Relaxed structures: Mo(110) on YAlO3(100) (orthorhombic perovskite structure)

The metal film is strained to fit the substrate, and the learned potential PET-MAD placed it. DFT then relaxed the substrate's upper half and the film's two nearest planes, with the rest of the film rigid.

The substrate's slab alone (16 Al, 48 O and 16 Y atoms), relaxed in r2SCAN+rVV10:
80
Lattice="0 5.1685 0 -14.7242 0 0 0 0 29.5223" pbc="T T F"
O -14.608 1.645 5.5
O -11.162 1.644 5.5
O -7.245 1.645 5.5
O -3.8 1.644 5.5
Y -9.204 2.442 6.146
Y -1.841 2.442 6.146
O -12.885 4.74 6.191
O -5.522 4.74 6.191
O -9.203 0.217 6.425
O -1.841 0.217 6.425
Al -14.622 0.127 6.499
Al -11.147 0.127 6.499
Al -7.26 0.127 6.499
Al -3.785 0.127 6.499
Y -12.885 2.555 6.552
Y -5.522 2.555 6.552
O -10.752 3.669 7.439
O -7.655 3.669 7.439
O -3.39 3.669 7.439
O -0.292 3.669 7.439
O -14.404 1.036 8.054
O -11.364 1.036 8.054
O -7.042 1.036 8.054
O -4.002 1.036 8.054
Y -9.203 5.053 8.748
Y -1.841 5.053 8.748
O -12.884 3.032 8.93
O -5.522 3.032 8.93
Al -14.692 2.597 9.038
Al -11.076 2.597 9.038
Al -7.33 2.597 9.038
Al -3.714 2.597 9.038
O -9.203 2.171 9.087
O -1.841 2.171 9.087
Y -12.884 0.053 9.427
Y -5.522 0.053 9.427
O -10.72 4.101 10.169
O -7.685 4.101 10.169
O -3.358 4.101 10.169
O -0.323 4.101 10.169
O -14.406 1.522 10.659
O -11.362 1.522 10.659
O -7.044 1.522 10.659
O -4 1.522 10.659
Y -9.203 2.634 11.377
Y -1.841 2.634 11.377
O -12.884 4.752 11.712
O -5.522 4.752 11.712
Al -11.012 0.01 11.772
Al -7.394 0.01 11.772
Al -3.65 0.01 11.772
Al -0.031 0.01 11.772
O -9.203 0.443 11.88
O -1.841 0.443 11.88
Y -12.884 2.468 12.069
Y -5.522 2.468 12.069
O -10.723 3.617 12.753
O -7.683 3.617 12.753
O -3.361 3.617 12.753
O -0.321 3.617 12.753
O -14.43 1.079 13.378
O -11.337 1.08 13.378
O -7.068 1.079 13.378
O -3.975 1.08 13.378
Al -10.94 2.709 14.31
Al -7.466 2.709 14.31
Al -3.577 2.709 14.31
Al -0.104 2.709 14.31
Y -9.203 5.138 14.257
Y -1.841 5.138 14.257
O -12.884 2.803 14.386
O -5.522 2.803 14.386
O -9.203 2.153 14.617
O -1.841 2.153 14.617
Y -12.884 5.025 14.677
Y -5.522 5.025 14.677
O -10.924 4.224 15.312
O -7.482 4.224 15.312
O -3.562 4.224 15.312
O -0.12 4.224 15.312

The strained film alone (44 Mo atoms), relaxed in r2SCAN+rVV10:
44
Lattice="0 5.1685 0 -14.7242 0 0 0 0 29.5223" pbc="T T F"
Mo -0.626 0.003 17.606
Mo -12.673 0.473 17.606
Mo -9.996 0.943 17.606
Mo -7.319 1.413 17.606
Mo -4.642 1.883 17.606
Mo -1.965 2.352 17.606
Mo -14.012 2.822 17.606
Mo -11.335 3.292 17.606
Mo -8.658 3.762 17.606
Mo -5.981 4.232 17.606
Mo -3.303 4.702 17.606
Mo -7.989 0.002 19.748
Mo -5.312 0.472 19.748
Mo -2.635 0.942 19.748
Mo -14.682 1.412 19.748
Mo -12.005 1.881 19.748
Mo -9.328 2.351 19.748
Mo -6.651 2.821 19.748
Mo -3.974 3.291 19.748
Mo -1.297 3.761 19.748
Mo -13.344 4.231 19.748
Mo -10.666 4.701 19.748
Mo -0.626 0.003 21.977
Mo -12.673 0.473 21.977
Mo -9.996 0.943 21.977
Mo -7.319 1.413 21.977
Mo -4.642 1.883 21.977
Mo -1.965 2.352 21.977
Mo -14.012 2.822 21.977
Mo -11.334 3.292 21.977
Mo -8.657 3.762 21.977
Mo -5.98 4.232 21.977
Mo -3.303 4.702 21.977
Mo -7.988 0.003 24.2
Mo -5.311 0.473 24.2
Mo -2.634 0.943 24.2
Mo -14.681 1.413 24.2
Mo -12.004 1.883 24.2
Mo -9.327 2.352 24.2
Mo -6.649 2.822 24.2
Mo -3.972 3.292 24.2
Mo -1.295 3.762 24.2
Mo -13.342 4.232 24.2
Mo -10.665 4.702 24.2
